Relaxed surfaces of Hf4GaSi (P4/mcc)

Miller indices refer to the conventional cell with roughly a = 6.7 Å, c = 5.2 Å. A slab's termination, or an adsorbate's site, needn't be the most stable one. Unless it was free, the lattice is the bulk crystal's, which may come from another functional.

A (101) slab (6 Ga, 24 Hf and 6 Si atoms), relaxed in r2SCAN:
36
Lattice="6.6255 0 0 0 8.4282 0 0 0 26.0426" pbc="T T F"
Hf 2.424 2.414 7.689
Ga 0.045 4.029 7.706
Hf 5.641 6.681 7.678
Si 3.366 8.243 7.855
Hf 2.308 5.716 8.341
Hf 5.571 1.462 8.416
Hf 1.062 8.247 9.514
Hf 4.331 3.983 9.553
Si 3.342 1.382 9.991
Ga 0.034 5.582 9.952
Hf 1.073 2.954 10.288
Hf 4.34 7.208 10.303
Hf 5.58 1.439 11.615
Hf 2.303 5.61 11.637
Si 3.313 3.019 11.985
Ga 0.008 7.251 11.995
Hf 2.301 0.454 12.387
Hf 5.577 4.631 12.408
Hf 1.049 3.041 13.635
Hf 4.324 7.218 13.656
Ga 6.618 0.421 14.048
Si 3.312 4.653 14.057
Hf 4.322 2.061 14.406
Hf 1.046 6.232 14.427
Hf 2.286 0.463 15.74
Hf 5.553 4.717 15.755
Ga 6.592 2.09 16.09
Si 3.283 6.29 16.052
Hf 2.295 3.689 16.489
Hf 5.563 7.852 16.528
Hf 1.054 6.209 17.627
Hf 4.317 1.956 17.702
Si 3.259 7.856 18.188
Ga 6.581 3.642 18.337
Hf 0.984 0.991 18.364
Hf 4.201 5.257 18.354

A (001) slab (8 Ga, 32 Hf and 8 Si atoms), relaxed in r2SCAN:
48
Lattice="6.6255 0 0 0 13.2509 0 0 0 25.4189" pbc="T T F"
Ga 0.042 0.184 7.464
Si 3.347 9.882 7.651
Hf 5.507 11.065 8.803
Hf 2.275 12.141 8.809
Hf 4.336 1.099 8.901
Hf 1.105 2.294 8.938
Hf 5.508 4.253 8.932
Hf 2.325 5.488 8.94
Hf 4.293 7.683 8.906
Hf 1.108 8.951 8.888
Ga 0.004 6.616 9.899
Si 3.322 3.275 10.122
Si 3.312 9.962 10.097
Ga 6.62 13.245 10.124
Hf 4.337 5.56 11.343
Hf 2.3 7.666 11.313
Hf 5.572 8.931 11.298
Hf 1.036 10.946 11.342
Hf 2.299 1.035 11.388
Hf 5.585 2.288 11.386
Hf 1.055 4.314 11.353
Hf 4.306 12.207 11.355
Si 3.31 3.302 12.712
Ga 0.007 6.622 12.675
Si 3.315 9.928 12.707
Ga 6.619 13.248 12.743
Hf 4.326 7.661 14.031
Hf 1.041 8.913 14.033
Hf 4.325 1.04 14.106
Hf 1.053 2.306 14.121
Hf 5.589 4.32 14.077
Hf 2.319 5.581 14.064
Hf 5.571 10.939 14.066
Hf 2.289 12.186 14.076
Si 3.313 3.337 15.322
Ga 0.005 6.619 15.295
Si 3.304 9.9 15.297
Ga 6.621 13.241 15.519
Hf 2.333 1.058 16.513
Hf 5.518 2.325 16.531
Hf 2.29 7.724 16.518
Hf 5.52 8.919 16.481
Hf 1.118 10.879 16.487
Hf 4.3 12.114 16.479
Hf 1.118 4.44 16.616
Hf 4.35 5.516 16.609
Si 3.278 3.257 17.768
Ga 6.584 6.81 17.954

A (211) slab (8 Ga, 32 Hf and 8 Si atoms), relaxed in r2SCAN:
48
Lattice="8.4282 0 0 1.9884 10.5346 0 0 0 24.0144" pbc="T T F"
Ga 9.662 6.985 7.44
Si 8.623 1.751 7.554
Hf 4.388 3.893 7.941
Hf 5.334 9.128 7.906
Hf 5.976 0.974 8.096
Hf 1.117 4.329 8.247
Hf 6.932 6.162 8.152
Hf 2.185 9.667 8.276
Hf 2.753 1.515 8.551
Hf 3.804 6.793 8.64
Ga 8.028 8.71 8.614
Si 7.025 3.429 8.731
Ga 6.401 10.359 10.119
Si 5.383 5.085 10.152
Hf 8.586 1.74 10.329
Hf 9.628 7.009 10.353
Hf 2.812 4.136 10.618
Hf 3.799 9.349 10.652
Hf 5.394 2.391 10.779
Hf 6.357 7.605 10.799
Hf 7.977 4.72 11.05
Hf 9.016 9.983 11.072
Ga 2.787 1.398 11.377
Si 3.795 6.657 11.395
Ga 1.19 3.004 12.638
Si 2.17 8.279 12.62
Hf 5.377 4.954 12.942
Hf 6.416 10.216 12.964
Hf 7.011 2.01 13.235
Hf 8.036 7.331 13.215
Hf 1.165 0.265 13.396
Hf 2.166 5.587 13.362
Hf 3.819 2.662 13.685
Hf 4.765 7.927 13.662
Ga 7.993 4.578 13.895
Si 9.01 9.851 13.862
Si 5.38 0.973 15.284
Ga 6.365 6.226 15.401
Hf 2.161 8.143 15.374
Hf 1.224 2.887 15.464
Hf 3.78 5.269 15.738
Hf 2.86 0.072 15.768
Hf 6.429 3.427 15.918
Hf 7.462 8.774 15.863
Hf 8.017 0.508 16.073
Hf 9.06 5.808 16.108
Si 3.782 2.65 16.46
Ga 4.731 7.952 16.574

A (112) slab (10 Ga, 40 Hf and 10 Si atoms), relaxed in r2SCAN:
60
Lattice="9.3698 0 0 0 10.7206 0 0 0 25.5178" pbc="T T F"
Hf 2.337 0.545 7.774
Hf 2.348 5.906 7.774
Ga 9.345 1.927 8.029
Ga 4.709 7.287 8.029
Si 4.622 1.894 8.165
Si 0.062 7.254 8.165
Hf 5.449 4.5 8.323
Hf 8.603 4.601 8.303
Hf 8.606 9.86 8.323
Hf 5.452 9.962 8.303
Hf 2.358 3.295 9.02
Hf 2.327 8.656 9.02
Hf 6.972 1.803 9.644
Hf 7.083 7.163 9.644
Hf 0.879 0.412 10.47
Hf 3.8 0.466 10.48
Si 4.677 3.123 10.521
Ga 9.342 3.114 10.498
Hf 0.885 5.827 10.48
Hf 3.806 5.773 10.47
Si 0.007 8.484 10.521
Ga 4.713 8.474 10.498
Hf 6.983 4.581 11.087
Hf 7.072 9.941 11.087
Hf 2.362 3.018 12.058
Hf 2.323 8.379 12.058
Hf 5.591 1.777 12.744
Hf 8.463 7.137 12.744
Hf 8.463 1.723 12.774
Si 4.698 4.43 12.759
Ga 9.326 4.43 12.759
Hf 5.591 7.083 12.774
Ga 4.729 9.79 12.759
Si 9.356 9.79 12.759
Hf 2.323 0.481 13.46
Hf 2.362 5.842 13.46
Hf 6.983 4.279 14.431
Hf 7.072 9.639 14.431
Si 0.007 0.376 14.997
Ga 4.713 0.386 15.02
Hf 0.885 3.033 15.037
Hf 3.806 3.087 15.048
Si 4.677 5.737 14.997
Ga 9.342 5.746 15.02
Hf 0.879 8.448 15.048
Hf 3.8 8.393 15.037
Hf 7.083 1.697 15.874
Hf 6.972 7.057 15.874
Hf 2.327 0.204 16.498
Hf 2.358 5.565 16.498
Hf 8.603 4.259 17.215
Hf 5.449 4.36 17.194
Hf 5.452 9.619 17.215
Hf 8.606 9.721 17.194
Si 0.062 1.606 17.353
Si 4.622 6.966 17.353
Ga 4.709 1.573 17.489
Ga 9.345 6.933 17.489
Hf 2.348 2.954 17.743
Hf 2.337 8.315 17.743

A (100) slab (8 Ga, 32 Hf and 8 Si atoms), relaxed in r2SCAN:
48
Lattice="5.2095 0 0 0 13.2509 0 0 0 28.2509" pbc="T T F"
Ga 1.302 0 7.488
Ga 3.907 0 7.488
Hf 2.605 2.326 8.662
Hf 0 4.394 8.727
Hf 2.605 8.856 8.727
Hf 0 10.925 8.662
Hf 2.605 5.537 9.812
Hf 0 7.714 9.812
Hf 0 1.037 9.867
Hf 2.605 12.214 9.867
Si 1.293 3.299 10.84
Si 3.917 3.299 10.84
Si 1.312 9.952 10.84
Si 3.898 9.952 10.84
Hf 0 5.571 11.766
Hf 2.605 7.68 11.766
Hf 2.605 1.066 11.859
Hf 0 12.184 11.859
Hf 0 2.297 13.1
Hf 2.605 4.315 13.08
Hf 0 8.935 13.08
Hf 2.605 10.954 13.1
Ga 1.302 6.625 14.084
Ga 3.907 6.625 14.084
Ga 1.302 0 14.167
Ga 3.907 0 14.167
Hf 2.605 2.31 15.171
Hf 0 4.329 15.151
Hf 2.605 8.922 15.151
Hf 0 10.941 15.171
Hf 2.605 5.559 16.392
Hf 0 7.692 16.392
Hf 0 1.055 16.485
Hf 2.605 12.196 16.485
Si 1.293 3.327 17.411
Si 3.917 3.327 17.411
Si 1.312 9.924 17.411
Si 3.898 9.924 17.411
Hf 2.605 1.089 18.439
Hf 0 5.588 18.384
Hf 2.605 7.663 18.384
Hf 0 12.162 18.439
Hf 0 2.231 19.524
Hf 2.605 11.02 19.524
Hf 2.605 4.3 19.589
Hf 0 8.951 19.589
Ga 1.302 6.625 20.763
Ga 3.907 6.625 20.763

A (110) slab (6 Ga, 24 Hf and 6 Si atoms), relaxed in r2SCAN with the first 12 atoms held:
36
Lattice="5.2095 0 0 0 9.3698 0 0 0 27.6328" pbc="T T F"
Hf 2.605 2.373 12.185
Hf 0 6.997 12.185
Ga 1.302 0 13.075
Ga 3.907 0 13.075
Si 1.302 4.685 13.075
Si 3.907 4.685 13.075
Hf 0 2.373 13.965
Hf 2.605 6.997 13.965
Hf 2.605 0.89 15.448
Hf 2.605 3.795 15.387
Hf 0 5.575 15.387
Hf 0 8.48 15.448
Hf 0 2.24 7.798
Hf 2.605 7.13 7.798
Ga 1.302 4.685 8.225
Ga 3.907 4.685 8.225
Si 1.302 0 8.428
Si 3.907 0 8.428
Hf 2.605 2.3 9.315
Hf 0 7.07 9.315
Hf 0 0.89 10.723
Hf 0 3.785 10.715
Hf 2.605 5.585 10.715
Hf 2.605 8.48 10.723
Hf 0 2.306 16.933
Hf 2.605 7.064 16.933
Si 1.302 0 17.739
Si 3.907 0 17.739
Ga 1.302 4.685 17.743
Ga 3.907 4.685 17.743
Hf 2.605 2.284 18.831
Hf 0 7.086 18.831
Hf 0 0.867 19.955
Hf 0 3.73 19.982
Hf 2.605 5.64 19.982
Hf 2.605 8.503 19.955

A (111) slab (12 Ga, 48 Hf and 12 Si atoms), relaxed in r2SCAN:
72
Lattice="9.3698 0 0 0 14.0124 0 0 0 25.4959" pbc="T T F"
Hf 0.905 11.28 7.76
Hf 3.797 11.278 7.79
Ga 4.631 1.534 8.245
Ga 9.344 8.702 8.246
Hf 2.272 0.079 8.303
Si 0.051 1.595 8.367
Hf 6.994 7.327 8.435
Si 4.711 8.732 8.371
Hf 2.298 3.16 8.633
Hf 6.97 10.352 8.699
Hf 3.805 6.249 9.319
Hf 8.531 13.184 9.289
Hf 0.822 6.169 9.385
Hf 5.527 13.116 9.372
Hf 7.045 2.001 9.828
Hf 2.363 9.097 9.783
Ga 4.753 3.648 9.881
Si 9.327 3.574 9.978
Ga 9.334 10.592 10.218
Si 4.686 10.622 10.259
Hf 2.369 12.131 10.393
Hf 7.065 5.198 10.474
Hf 0.902 1.115 10.984
Hf 3.791 1.075 10.978
Hf 8.477 8.047 11.012
Hf 5.571 8.119 11.018
Hf 2.308 4.043 11.54
Hf 6.988 11.026 11.759
Si 0.009 5.585 11.923
Ga 4.673 5.577 11.875
Ga 0.008 12.582 11.916
Si 4.671 12.559 11.93
Hf 2.311 7.149 12.025
Hf 7.003 0.115 12.059
Hf 5.602 3.019 12.645
Hf 8.476 3.051 12.631
Hf 0.894 10.051 12.865
Hf 3.768 10.083 12.851
Hf 2.367 12.987 13.437
Hf 7.059 5.953 13.47
Si 4.699 0.543 13.566
Ga 9.361 0.52 13.58
Ga 4.697 7.525 13.621
Si 9.361 7.517 13.573
Hf 2.382 2.076 13.737
Hf 7.061 9.059 13.956
Hf 3.799 4.983 14.478
Hf 0.893 5.055 14.484
Hf 5.579 12.027 14.518
Hf 8.468 11.987 14.512
Hf 2.305 7.904 15.022
Hf 7.001 0.971 15.103
Si 4.684 2.48 15.237
Ga 0.036 2.51 15.278
Si 0.042 9.528 15.518
Ga 4.617 9.454 15.615
Hf 7.007 4.005 15.713
Hf 2.325 11.101 15.668
Hf 8.548 6.933 16.111
Hf 3.843 13.999 16.124
Hf 5.565 6.853 16.177
Hf 0.839 13.93 16.207
Hf 2.4 2.75 16.797
Hf 7.071 9.942 16.863
Si 4.659 4.37 17.125
Hf 2.376 5.775 17.061
Si 9.318 11.507 17.129
Ga 0.026 4.4 17.25
Hf 7.097 13.023 17.193
Ga 4.739 11.568 17.251
Hf 5.573 1.824 17.706
Hf 8.465 1.822 17.736

A (332) slab (16 Ga, 64 Hf and 16 Si atoms), relaxed in r2SCAN:
96
Lattice="9.3698 0 0 0 18.2219 0 0 0 24.5627" pbc="T T F"
Ga 9.32 5.467 7.497
Ga 4.735 14.578 7.497
Si 4.738 5.518 7.598
Hf 6.983 7.121 7.614
Si 9.317 14.629 7.598
Hf 7.071 16.232 7.614
Hf 5.648 1.09 7.772
Hf 8.48 1.072 7.798
Hf 6.965 4.034 7.833
Hf 5.575 10.183 7.798
Hf 8.407 10.201 7.772
Hf 7.089 13.145 7.833
Ga 0.086 7.793 8.75
Ga 4.599 16.904 8.75
Hf 2.28 0.382 8.894
Hf 3.863 3.278 8.931
Si 4.641 7.786 8.867
Hf 2.405 9.493 8.894
Hf 0.822 12.389 8.931
Si 0.044 16.897 8.867
Hf 0.827 3.233 9.024
Hf 2.373 6.195 8.954
Hf 3.857 12.344 9.024
Hf 2.312 15.306 8.954
Hf 7.057 2.476 10.219
Hf 6.998 11.587 10.219
Si 0 0.942 10.349
Ga 4.65 0.938 10.321
Hf 5.573 5.526 10.258
Hf 8.474 5.473 10.274
Hf 7.001 8.507 10.304
Ga 0.035 10.049 10.321
Si 4.685 10.053 10.349
Hf 5.58 14.584 10.274
Hf 8.482 14.637 10.258
Hf 7.053 17.618 10.304
Hf 2.316 4.732 11.485
Hf 2.369 13.843 11.485
Ga 4.692 3.18 11.633
Hf 0.909 7.703 11.571
Hf 3.781 7.751 11.553
Ga 9.362 12.291 11.633
Hf 3.776 16.814 11.571
Hf 0.904 16.862 11.553
Hf 2.3 1.61 11.735
Si 9.359 3.176 11.657
Hf 2.385 10.721 11.735
Si 4.695 12.287 11.657
Hf 7.07 6.976 12.827
Hf 6.984 16.087 12.827
Si 0.011 5.41 12.906
Ga 4.677 5.406 12.93
Ga 0.007 14.517 12.93
Si 4.674 14.521 12.906
Hf 5.589 0.835 13.01
Hf 8.461 0.883 12.992
Hf 8.466 9.946 13.01
Hf 5.594 9.994 12.992
Hf 7.054 3.854 13.078
Hf 7 12.965 13.078
Si 0 7.644 14.214
Ga 4.72 7.648 14.241
Si 4.685 16.755 14.214
Ga 9.335 16.759 14.241
Hf 2.368 0.079 14.258
Hf 0.895 3.113 14.288
Hf 3.797 3.06 14.304
Hf 2.313 6.11 14.344
Hf 2.317 9.19 14.258
Hf 0.888 12.171 14.304
Hf 3.789 12.224 14.288
Hf 2.372 15.221 14.344
Hf 8.542 5.353 15.538
Hf 5.512 14.464 15.538
Hf 6.997 2.391 15.608
Hf 5.507 5.308 15.632
Hf 7.058 11.502 15.608
Hf 8.547 14.419 15.632
Si 4.729 0.8 15.696
Hf 7.09 8.204 15.669
Si 9.326 9.91 15.696
Hf 6.965 17.315 15.669
Ga 9.284 0.793 15.813
Ga 4.771 9.904 15.813
Hf 2.405 4.552 16.73
Hf 2.28 13.663 16.73
Hf 0.89 7.514 16.765
Hf 3.722 7.496 16.79
Hf 0.963 16.607 16.79
Hf 3.795 16.625 16.765
Hf 2.386 1.464 16.948
Hf 2.298 10.575 16.948
Si 4.632 3.068 16.965
Si 0.053 12.179 16.965
Ga 0.05 3.119 17.066
Ga 4.635 12.23 17.066

A (102) slab (10 Ga, 40 Hf and 10 Si atoms), relaxed in r2SCAN:
60
Lattice="6.6255 0 0 0 14.2382 0 0 0 27.1206" pbc="T T F"
Si 3.277 11.841 7.632
Hf 4.142 0.08 8.07
Hf 2.304 7.06 8.121
Hf 1.042 13.129 8.511
Ga 6.602 1.501 8.581
Hf 5.67 5.939 8.6
Ga 6.607 8.56 8.603
Hf 5.46 11.141 9.112
Hf 1.145 4.063 9.187
Hf 2.259 10.064 9.475
Hf 4.364 2.938 9.649
Si 3.349 5.439 9.931
Si 3.281 12.596 9.941
Hf 2.326 0.944 10.335
Hf 4.286 8.027 10.294
Hf 5.542 13.987 10.702
Hf 1.07 6.843 10.751
Ga 0.02 2.344 11.136
Ga 6.604 9.478 11.081
Hf 5.593 4.968 11.506
Hf 1.021 12.106 11.464
Hf 4.277 10.927 11.914
Hf 2.339 3.798 11.961
Si 3.323 6.405 12.373
Si 3.307 13.543 12.373
Hf 4.364 1.88 12.743
Hf 2.266 8.995 12.698
Hf 1.052 0.715 13.203
Hf 5.577 7.831 13.178
Ga 6.59 10.46 13.534
Ga 0.036 3.331 13.587
Hf 1.049 5.959 13.942
Hf 5.573 13.075 13.918
Hf 4.359 4.796 14.422
Hf 2.261 11.91 14.378
Si 3.319 0.247 14.748
Si 3.303 7.385 14.748
Hf 2.349 2.863 15.206
Hf 4.286 9.992 15.16
Hf 1.032 8.822 15.614
Hf 5.604 1.684 15.657
Ga 0.022 4.312 16.039
Ga 6.606 11.446 15.985
Hf 5.555 6.947 16.369
Hf 1.084 14.042 16.419
Hf 2.34 5.764 16.826
Hf 4.3 12.846 16.785
Si 3.345 1.194 17.179
Si 3.277 8.352 17.189
Hf 2.261 10.852 17.471
Hf 4.366 3.726 17.646
Hf 5.481 9.727 17.934
Hf 1.165 2.649 18.008
Ga 0.019 5.23 18.517
Hf 0.956 7.851 18.521
Ga 0.024 12.289 18.539
Hf 5.584 0.661 18.609
Hf 4.321 6.73 19
Hf 2.483 13.71 19.051
Si 3.348 1.95 19.489

A (221) slab (10 Ga, 40 Hf and 10 Si atoms), relaxed in r2SCAN with the first 24 atoms held:
60
Lattice="9.3698 0 0 4.6849 11.4237 0 0 0 25.4534" pbc="T T F"
Hf 10.26 4.257 10.705
Hf 3.795 4.232 10.76
Hf 2.373 1.274 10.989
Ga 4.685 11.145 11.267
Si 9.37 11.145 11.267
Hf 7.058 9.592 11.544
Hf 5.575 6.608 11.829
Hf 8.48 6.633 11.773
Hf 6.997 3.649 12.057
Si 4.685 2.096 12.335
Ga 9.37 2.096 12.335
Hf 6.997 0.544 12.612
Hf 10.26 9.009 12.841
Hf 3.795 8.984 12.897
Hf 11.743 6.025 13.126
Si 4.685 4.472 13.403
Ga 9.37 4.472 13.403
Hf 2.373 2.919 13.681
Hf 8.48 11.384 13.909
Hf 5.575 11.359 13.965
Hf 6.997 8.4 14.194
Si 4.685 6.848 14.471
Ga 9.37 6.848 14.471
Hf 6.997 5.295 14.749
Hf 10.226 8.534 7.748
Hf 3.73 8.551 7.746
Hf 11.661 5.595 7.896
Ga 4.625 3.918 7.974
Si 9.42 3.975 8.065
Hf 2.275 2.547 8.441
Hf 5.655 10.904 8.712
Hf 8.497 10.896 8.728
Hf 7.092 8.076 8.846
Ga 4.778 6.345 8.991
Si 9.31 6.345 9.086
Hf 7.051 4.766 9.353
Hf 8.547 1.903 9.633
Hf 5.53 1.902 9.731
Hf 11.656 10.37 9.782
Ga 4.699 8.765 10.257
Si 9.366 8.782 10.259
Hf 11.674 7.268 10.419
Hf 5.597 2.332 14.977
Hf 8.475 2.326 15.003
Hf 11.758 10.781 15.258
Si 4.646 9.196 15.548
Ga 9.43 9.24 15.653
Hf 11.76 7.553 15.809
Hf 3.855 4.705 16.013
Hf 10.197 4.704 16.079
Hf 2.289 1.783 16.38
Si 9.373 0.227 16.65
Ga 4.614 0.203 16.719
Hf 6.94 10.016 16.745
Hf 5.573 7.009 16.983
Hf 8.409 7.012 17.021
Hf 7.075 4.072 17.273
Si 9.324 2.657 17.638
Hf 7.049 1.176 17.701
Ga 4.679 2.666 17.783

A (201) slab (8 Ga, 32 Hf and 8 Si atoms), relaxed in r2SCAN:
48
Lattice="6.6255 0 0 0 12.3471 0 0 0 25.1562" pbc="T T F"
Ga 6.561 7.473 7.577
Si 3.338 1.459 7.727
Hf 5.436 3.197 7.681
Hf 4.401 9.272 7.721
Hf 5.538 12.324 7.95
Hf 4.161 6.114 7.985
Hf 2.365 11.587 8.927
Hf 1.017 5.368 9.032
Ga 0.084 9.883 8.96
Si 3.246 3.703 9.08
Hf 0.985 2.058 9.237
Hf 2.275 8.165 9.337
Hf 4.339 1.42 10.323
Hf 5.549 7.536 10.32
Si 3.292 5.907 10.537
Ga 0.012 12.077 10.459
Hf 5.528 4.273 10.643
Hf 4.344 10.403 10.653
Hf 2.292 3.627 11.704
Hf 1.056 9.78 11.741
Ga 0.017 1.948 11.889
Si 3.305 8.111 11.902
Hf 2.314 0.26 12.022
Hf 1.029 6.485 12.048
Hf 4.311 5.817 13.134
Hf 5.597 11.94 13.108
Ga 6.608 4.129 13.268
Si 3.32 10.313 13.255
Hf 5.57 8.645 13.416
Hf 4.333 2.45 13.452
Hf 1.098 1.804 14.513
Hf 2.282 8.022 14.503
Si 3.333 0.171 14.619
Ga 6.613 6.348 14.697
Hf 2.286 4.657 14.833
Hf 1.076 10.888 14.836
Hf 4.35 10.259 15.819
Hf 5.641 4.02 15.92
Hf 5.608 0.709 16.125
Si 3.379 2.374 16.076
Hf 4.261 6.838 16.229
Ga 6.541 8.542 16.196
Hf 1.088 6.1 17.206
Hf 2.465 12.31 17.172
Si 3.288 4.618 17.429
Hf 2.224 9.152 17.435
Hf 1.19 2.88 17.475
Ga 0.065 10.952 17.579

A (210) slab (8 Ga, 32 Hf and 8 Si atoms), relaxed in r2SCAN with the first 19 atoms held:
48
Lattice="5.2095 0 0 0 14.815 0 0 0 26.4768" pbc="T T F"
Hf 0 1.368 11.065
Hf 2.605 3.057 11.627
Hf 2.605 14.385 11.964
Ga 1.302 11.852 12.058
Ga 3.907 11.852 12.058
Hf 2.605 9.319 12.152
Hf 2.605 5.832 12.488
Hf 0 7.521 13.051
Hf 0 3.956 13.426
Si 1.302 1.481 13.539
Si 3.907 1.481 13.539
Hf 0 13.822 13.652
Hf 0 10.257 14.028
Hf 2.605 11.946 14.59
Hf 2.605 8.459 14.927
Ga 1.302 5.926 15.021
Ga 3.907 5.926 15.021
Hf 2.605 3.393 15.115
Hf 2.605 14.721 15.451
Hf 0 0.765 7.745
Si 1.333 13.292 7.679
Si 3.877 13.292 7.679
Hf 0 10.877 7.778
Hf 0 7.436 8.262
Hf 2.605 8.876 8.741
Ga 1.312 2.988 8.964
Ga 3.897 2.988 8.964
Hf 2.605 5.599 9.116
Hf 2.605 0.353 9.209
Hf 2.605 11.732 9.512
Hf 0 13.421 10.131
Hf 0 9.855 10.457
Si 1.291 7.408 10.632
Si 3.918 7.408 10.632
Hf 0 4.955 10.672
Hf 0 1.556 16.039
Si 1.298 10.331 16.429
Si 3.911 10.331 16.429
Hf 0 12.759 16.424
Hf 0 7.854 16.778
Hf 0 4.294 16.894
Hf 2.605 5.967 17.461
Hf 2.605 2.396 17.777
Hf 2.605 12.064 18.081
Ga 1.304 14.686 18.059
Ga 3.906 14.686 18.059
Hf 2.605 8.934 18.324
Hf 0 10.444 18.753
